Relaxed surfaces of Zn2GeO4 (R-3)

Miller indices refer to the conventional cell with roughly a = 14.2 Å, c = 9.5 Å. A slab's termination, or an adsorbate's site, needn't be the most stable one. Unless it was free, the lattice is the bulk crystal's, which may come from another functional.

A (21-31) slab (30 Ge, 120 O and 60 Zn atoms), relaxed in r2SCAN+rVV10 with the first 84 atoms held:
210
Lattice="8.7873 0 0 -0.7343 15.0625 0 0 0 34.5648" pbc="T T F"
Ge 1.372 3.505 13.14
O 8.027 10.431 13.156
O 2.336 9.628 13.323
O 6.056 0.061 13.38
O 2.874 4.345 13.455
Ge 5.461 1.692 13.596
Ge 2.072 7.919 13.629
Zn 7.064 4.519 13.967
O 6.193 8.023 14.085
Zn 3.739 10.805 14.059
O 3.072 12.636 14.142
O 1.088 2.222 14.296
O 6.755 2.645 14.315
Zn 7.861 8.957 14.422
Zn 2.456 0.869 14.543
O 0.549 7.713 14.487
O 3.339 7.225 14.617
O 6.454 12.3 14.657
O 4.159 1.76 14.763
Zn 5.904 14.127 14.94
Zn 3.242 5.341 15.072
Zn 8.229 1.911 15.319
Zn 4.833 8.187 15.451
O 7.312 5.492 15.628
O 4.284 10.014 15.734
O 8.132 0.027 15.774
Zn 0.228 6.383 15.847
O 1.401 14.601 15.903
Zn 2.877 13.357 15.968
O 4.717 4.606 16.075
O 1.596 5.029 16.094
O 7.665 9.678 16.248
Zn 6.998 11.51 16.332
O 4.544 14.291 16.306
Zn 4.407 2.733 16.424
Ge 6.011 5.559 16.795
Ge -0.122 14.395 16.762
O 8.598 2.907 16.935
O 5.415 7.191 17.011
O -0.386 12.686 17.068
O 2.71 11.883 17.234
O 2.658 2.621 17.331
Ge 1.312 3.747 17.251
Ge 4.056 10.757 17.314
O 5.754 1.818 17.497
O -0.047 7.313 17.554
O 5.558 11.596 17.63
Ge 5.491 0.108 17.803
Ge 8.145 8.944 17.77
Zn 0.961 11.771 18.141
Zn 7.158 2.994 18.233
O 0.825 0.212 18.259
O 6.491 4.825 18.316
O 3.773 9.474 18.47
O 0.652 9.897 18.489
Zn 2.492 1.146 18.596
Zn 5.14 8.12 18.718
O 3.233 14.965 18.662
O 1.085 4.489 18.831
O 6.023 14.477 18.791
O 6.843 9.012 18.937
Zn 0.535 6.317 19.114
Zn 5.927 12.593 19.246
Zn 2.126 9.162 19.493
Zn 8.252 0.376 19.625
O 1.21 12.743 19.802
O 7.702 2.203 19.908
O 2.029 7.278 19.948
Zn 2.912 13.635 20.021
Zn 6.295 5.546 20.143
O 4.82 6.79 20.077
O 7.401 11.858 20.25
O 4.28 12.281 20.269
O 2.296 1.867 20.423
Zn 1.63 3.699 20.506
O 7.963 6.48 20.48
Zn 7.091 9.984 20.598
Ge 3.296 6.584 20.936
Ge -0.092 12.811 20.969
O 2.495 10.159 21.109
O 3.033 4.875 21.242
O -0.688 14.442 21.185
O 6.129 4.072 21.408
Ge 3.997 10.998 21.425
O 1.99 0.313 7.322
O 0.862 7.115 7.303
O 7.471 10.456 7.43
O 7.798 4.911 7.547
O 4.132 15.015 7.542
Zn -0.171 8.943 7.59
O 4.087 5.584 7.673
Zn 2.647 6.732 7.695
Zn 1.597 1.976 7.881
Zn 5.618 14.004 7.908
O 7.254 14.883 7.926
O 1.488 10.056 8.01
Zn 0.926 11.881 8.273
Ge 2.593 14.808 8.267
Zn 7.05 3.489 8.41
Ge -0.27 6.226 8.379
O 2.358 3.535 8.539
O 5.422 12.255 8.693
O 2.333 13.094 8.686
Ge 3.926 4.321 8.824
O 7.596 7.665 8.764
Ge 6.839 11.209 8.857
O 8.59 2.345 9.008
O 5.278 3.172 8.958
O 2.869 7.885 9.268
O -0.588 12.25 9.323
Ge 8.164 0.621 9.424
Ge 2.112 9.429 9.533
O 3.384 0.76 9.764
Zn 3.759 12.289 9.751
O 0.447 5.558 9.892
Zn 1.044 3.747 9.997
Zn 5.047 1.62 10.191
O 6.498 10.107 10.191
O 6.642 0.543 10.332
O 3.315 10.474 10.258
Zn 7.743 8.656 10.427
O 0.577 0.013 10.542
O 3.705 4.96 10.464
O 0.752 9.423 10.65
Zn 3.298 6.814 10.813
Zn -0.196 13.185 10.958
Zn 4.852 9.712 11.147
Zn 2.15 0.918 11.249
O 3.907 13.322 11.409
O 1.591 2.77 11.546
O 4.754 7.826 11.612
Zn 5.607 14.233 11.675
Zn 0.23 6.14 11.782
O 7.534 7.339 11.815
O 1.302 12.412 11.903
O 6.951 12.874 11.962
O 4.963 2.384 12.051
Zn 4.307 4.213 12.144
O 1.912 7.003 12.15
Zn 0.983 10.535 12.241
Ge 5.991 7.116 12.614
Ge 2.614 13.363 12.6
O 5.18 10.713 12.773
O 2.025 15.004 12.819
O 5.702 5.403 12.887
O 0.017 4.619 13.012
Ge 6.678 11.557 13.077
Ge 7.478 2.946 21.488
O 5.352 9.884 21.552
O -0.334 9.1 21.677
O 2.61 14.562 21.746
O 0.189 3.79 21.791
Ge 2.755 1.14 21.964
Ge 8.165 7.388 21.951
Zn 4.386 3.969 22.324
O 3.457 7.5 22.415
Zn 1.062 10.29 22.421
O 0.406 12.119 22.514
O 7.205 1.629 22.603
O 4.066 2.091 22.662
O 6.622 7.164 22.75
Zn 5.139 8.364 22.782
Zn 8.548 0.27 22.889
O 0.614 6.677 22.952
O 3.778 11.733 23.019
O 1.461 1.181 23.155
Zn 3.218 13.585 23.316
Zn 0.516 4.792 23.417
Zn 5.564 1.319 23.606
Zn 2.07 7.689 23.752
O 4.617 5.081 23.915
O 4.791 14.49 24.022
Zn 6.412 5.848 24.138
O 1.663 9.543 24.1
O 7.514 13.96 24.233
O 2.053 4.03 24.306
O 7.658 4.396 24.374
Zn 0.321 12.883 24.374
Zn 4.325 10.756 24.568
O 4.921 8.945 24.673
Zn 1.609 2.214 24.814
O 1.984 13.743 24.801
Ge 3.257 5.074 25.032
Ge 5.992 13.882 25.141
O 5.956 2.253 25.242
O 2.5 6.619 25.297
O 0.091 11.332 25.607
O 5.566 12.158 25.557
Ge 7.317 3.294 25.708
Ge 1.442 10.182 25.741
O 6.56 6.838 25.8
O 3.035 1.409 25.879
O -0.053 2.248 25.872
O 3.011 10.969 26.025
Ge 5.638 8.278 26.186
Zn 7.106 11.014 26.155
Zn 4.443 2.622 26.292
Ge 2.041 14.758 26.298
O 3.881 4.447 26.554
O 6.168 14.682 26.639
Zn 8.538 0.499 26.657
Zn 3.771 12.528 26.683
Zn 2.721 7.771 26.87
O 1.282 8.919 26.892
Zn 5.54 5.56 26.974
O 6.358 9.592 27.018
O 0.503 14.551 27.023
O 6.685 4.047 27.135
O 3.378 14.19 27.243
O 4.507 7.388 27.262
